Relaxed structures from a DFT study of AlMe2Cl adsorbed on bare amorphous HfO2

They can include metastable forms and reference structures, such as a clean host or a free molecule. Learned potentials proposed many of the starting structures, and made any amorphous part.

A slab (AlC2ClH12Hf28O59), relaxed in r2SCAN+rVV10 with the first 49 atoms held:
103
Lattice="11.0452 0 0 -0.3012 10.8186 0 0 0 32" pbc="T T F"
H 3.936 6.808 5
O 4.146 7.473 5.655
H 0.503 1.544 6.021
H 2.618 3.776 6.006
O 1.034 0.885 6.479
O 1.971 3.436 6.627
H 6.892 8.544 6.691
O 1.544 9.102 6.869
O 9.528 8.735 7.066
Hf 3.057 7.979 7.209
H 4.377 10.627 7.22
O 2.018 6.307 7.3
O 4.565 9.685 7.311
O 6.901 8.257 7.61
Hf -0.088 9.996 7.559
O 10.165 4.413 7.75
Hf 2.333 1.742 7.914
O 4.261 1.958 7.916
Hf 1.026 4.792 7.981
H 6.879 6.044 7.958
O 9.872 0.572 8.287
O 6.962 5.309 8.578
O 7.571 2.533 8.751
Hf 8.725 8.243 8.782
O 1.72 0.124 8.932
Hf 5.617 9.168 9.042
O 1.548 3.061 9.13
Hf 8.717 4.309 9.109
O 3.958 7.954 9.117
Hf 5.618 2.347 9.356
O 9.403 6.454 9.389
O 10.53 9.066 9.431
O 5.564 0.263 9.567
Hf 8.797 1.012 9.78
O 7.66 9.826 9.836
O 0.983 5.385 9.872
O 5.046 4.194 9.951
O 6.887 7.56 9.973
O 9.74 2.813 10.215
Hf 6.206 5.764 10.69
O 1.466 8.172 10.661
Hf 0.733 10.249 10.7
Hf -0.152 6.857 10.828
Hf 0.517 3.438 10.92
O 7.726 4.499 10.956
O 4.279 2.079 11.061
O 6.846 1.814 11.203
Hf 3.387 7.977 11.179
O 5.192 9.052 11.168
O 9.948 0.193 11.287
O 4.16 6.133 11.326
O 0.995 1.498 11.376
O 2.811 10.188 11.549
Hf 5.142 0.296 11.644
O 10.312 5.055 11.612
Hf 3.993 3.959 11.739
O 9.419 8.086 11.839
Hf 7.386 8.718 11.753
O 2.02 4.132 12.159
O 6.764 6.89 12.416
Hf 7.439 3.11 12.639
O 5.749 4.424 12.64
O 6.677 10.447 12.577
O 0.464 9.931 12.733
O 0.491 6.838 12.947
Hf 10.753 1.05 13.029
O -0.059 3.134 13.198
O 3.059 8.112 13.254
O 8.753 1.665 13.404
O 4.446 0.252 13.525
O 3.795 2.891 13.544
Hf 10.371 5.149 13.602
O 8.382 4.705 13.691
Hf 10.252 8.56 13.8
Hf 2.286 10.123 13.784
O 7.919 8.667 13.941
Hf 1.928 3.313 14.032
O 1.56 1.254 14.112
O 6.284 2.468 14.196
Hf 7.554 6.521 14.209
O 3.387 5.247 14.348
Hf 7.661 10.774 14.27
Hf 2.056 6.815 14.433
O 9.686 10.451 14.43
O 9.559 6.782 14.65
Hf 5.064 4.18 14.768
O 0.918 4.974 14.843
O 1.009 8.608 14.827
Hf 4.96 1.107 15.275
O 6.245 5.705 15.342
O 6.641 0.164 15.68
O 3.107 10.536 15.684
O 4.468 2.851 16.113
Cl 3.087 7.397 16.661
H 0.242 10.409 16.946
Al 2.685 9.718 17.225
C 0.8 9.863 17.714
H 0.322 8.884 17.815
H 5.132 9.767 18.064
C 4.156 10.052 18.469
H 4.518 0.294 18.743
H 0.661 10.389 18.663
H 4.031 9.507 19.41

A slab (AlC2ClH12Hf28O59), relaxed in r2SCAN+rVV10 with the first 49 atoms held:
103
Lattice="11.0452 0 0 -0.3012 10.8186 0 0 0 32" pbc="T T F"
H 3.936 6.808 5
O 4.146 7.473 5.655
H 0.503 1.544 6.021
H 2.618 3.776 6.006
O 1.034 0.885 6.479
O 1.971 3.436 6.627
H 6.892 8.544 6.691
O 1.544 9.102 6.869
O 9.528 8.735 7.066
Hf 3.057 7.979 7.209
H 4.377 10.627 7.22
O 2.018 6.307 7.3
O 4.565 9.685 7.311
O 6.901 8.257 7.61
Hf -0.088 9.996 7.559
O 10.165 4.413 7.75
Hf 2.333 1.742 7.914
O 4.261 1.958 7.916
Hf 1.026 4.792 7.981
H 6.879 6.044 7.958
O 9.872 0.572 8.287
O 6.962 5.309 8.578
O 7.571 2.533 8.751
Hf 8.725 8.243 8.782
O 1.72 0.124 8.932
Hf 5.617 9.168 9.042
O 1.548 3.061 9.13
Hf 8.717 4.309 9.109
O 3.958 7.954 9.117
Hf 5.618 2.347 9.356
O 9.403 6.454 9.389
O 10.53 9.066 9.431
O 5.564 0.263 9.567
Hf 8.797 1.012 9.78
O 7.66 9.826 9.836
O 0.983 5.385 9.872
O 5.046 4.194 9.951
O 6.887 7.56 9.973
O 9.74 2.813 10.215
Hf 6.206 5.764 10.69
O 1.466 8.172 10.661
Hf 0.733 10.249 10.7
Hf -0.152 6.857 10.828
Hf 0.517 3.438 10.92
O 7.726 4.499 10.956
O 4.279 2.079 11.061
O 6.846 1.814 11.203
Hf 3.387 7.977 11.179
O 5.192 9.052 11.168
O 9.93 0.149 11.282
O 0.958 1.482 11.342
O 4.13 6.121 11.344
O 2.815 10.215 11.547
O 10.302 5.043 11.594
Hf 5.141 0.291 11.654
Hf 7.387 8.718 11.748
Hf 3.972 3.946 11.763
O 9.42 8.069 11.857
O 2.011 4.113 12.2
O 6.759 6.898 12.415
Hf 7.432 3.109 12.635
O 6.673 10.43 12.588
O 5.728 4.446 12.661
O 0.479 9.869 12.736
O 0.507 6.836 12.883
Hf 10.714 1.015 12.99
O 10.95 3.096 13.215
O 3.077 8.16 13.232
O 8.74 1.645 13.39
O 4.465 0.272 13.545
Hf 10.373 5.115 13.571
O 3.743 3.029 13.709
O 8.389 4.694 13.687
Hf 10.261 8.558 13.8
Hf 2.322 10.16 13.8
O 7.952 8.666 13.946
O 1.533 1.165 13.978
O 6.276 2.445 14.121
Hf 1.83 3.178 14.165
Hf 7.605 6.536 14.194
Hf 2.017 6.811 14.3
Hf 7.655 10.771 14.277
O 9.693 10.441 14.424
O 9.609 6.767 14.626
O 0.953 5.008 14.746
O 3.541 5.576 14.686
Hf 5.092 4.319 14.831
O 1.076 8.516 14.895
Hf 5.03 1.23 15.292
O 6.362 5.768 15.403
O 3.298 0.029 15.691
O 6.646 0.173 15.691
O 4.81 2.969 16.213
Cl 1.646 2.683 16.64
H -0.281 10.467 16.672
Al 2.402 0.452 17.189
C 0.412 10.355 17.51
H 0.551 9.283 17.677
H 4.587 1.373 18.304
H -0.079 10.764 18.398
C 3.729 0.756 18.593
H 3.822 10.625 18.968
H 3.277 1.269 19.447

A slab (AlC2ClH12Hf28O59), relaxed in r2SCAN+rVV10 with the first 49 atoms held:
103
Lattice="11.0452 0 0 -0.3012 10.8186 0 0 0 32" pbc="T T F"
H 3.936 6.808 5
O 4.146 7.473 5.655
H 0.503 1.544 6.021
H 2.618 3.776 6.006
O 1.034 0.885 6.479
O 1.971 3.436 6.627
H 6.892 8.544 6.691
O 1.544 9.102 6.869
O 9.528 8.735 7.066
Hf 3.057 7.979 7.209
H 4.377 10.627 7.22
O 2.018 6.307 7.3
O 4.565 9.685 7.311
O 6.901 8.257 7.61
Hf -0.088 9.996 7.559
O 10.165 4.413 7.75
Hf 2.333 1.742 7.914
O 4.261 1.958 7.916
Hf 1.026 4.792 7.981
H 6.879 6.044 7.958
O 9.872 0.572 8.287
O 6.962 5.309 8.578
O 7.571 2.533 8.751
Hf 8.725 8.243 8.782
O 1.72 0.124 8.932
Hf 5.617 9.168 9.042
O 1.548 3.061 9.13
Hf 8.717 4.309 9.109
O 3.958 7.954 9.117
Hf 5.618 2.347 9.356
O 9.403 6.454 9.389
O 10.53 9.066 9.431
O 5.564 0.263 9.567
Hf 8.797 1.012 9.78
O 7.66 9.826 9.836
O 0.983 5.385 9.872
O 5.046 4.194 9.951
O 6.887 7.56 9.973
O 9.74 2.813 10.215
Hf 6.206 5.764 10.69
O 1.466 8.172 10.661
Hf 0.733 10.249 10.7
Hf -0.152 6.857 10.828
Hf 0.517 3.438 10.92
O 7.726 4.499 10.956
O 4.279 2.079 11.061
O 6.846 1.814 11.203
Hf 3.387 7.977 11.179
O 5.192 9.052 11.168
O 9.966 0.186 11.279
O 4.15 6.138 11.327
O 1.006 1.499 11.373
O 10.303 5.056 11.606
O 2.826 10.204 11.567
Hf 5.141 0.305 11.673
Hf 3.974 3.968 11.717
Hf 7.384 8.714 11.747
O 9.427 8.079 11.838
O 2.001 4.171 12.166
O 6.753 6.89 12.417
O 5.732 4.426 12.629
O 6.683 10.443 12.557
Hf 7.412 3.098 12.657
O 0.472 9.911 12.736
O 0.502 6.823 12.937
Hf 10.764 1.051 13.023
O -0.057 3.134 13.194
O 3.048 8.11 13.255
O 8.771 1.675 13.382
O 3.774 2.944 13.501
O 4.48 0.276 13.593
Hf 10.347 5.13 13.593
O 8.365 4.696 13.695
Hf 10.24 8.555 13.799
Hf 2.302 10.152 13.755
O 7.934 8.663 13.927
Hf 1.927 3.329 14.039
O 1.567 1.266 14.091
O 6.285 2.454 14.221
Hf 7.536 6.51 14.207
Hf 7.684 10.781 14.239
Hf 2.011 6.805 14.391
O 9.705 10.45 14.425
O 3.359 5.254 14.454
O 9.548 6.771 14.636
Hf 5.055 4.123 14.762
O 0.882 4.981 14.851
O 0.99 8.547 14.873
O 6.218 5.69 15.329
Hf 4.961 0.989 15.476
O 3.002 10.489 15.638
O 6.735 0.139 15.675
H 3.677 7.678 15.806
O 4.422 2.802 16.092
H 2.144 7.206 16.736
C 3.13 7.708 16.767
Al 2.738 9.643 17.184
H 3.742 7.099 17.435
H 0.244 9.602 17.713
Cl 4.792 0.016 18.017
C 1.126 10.032 18.198
H 1.259 0.29 18.289
H 1.161 9.631 19.215
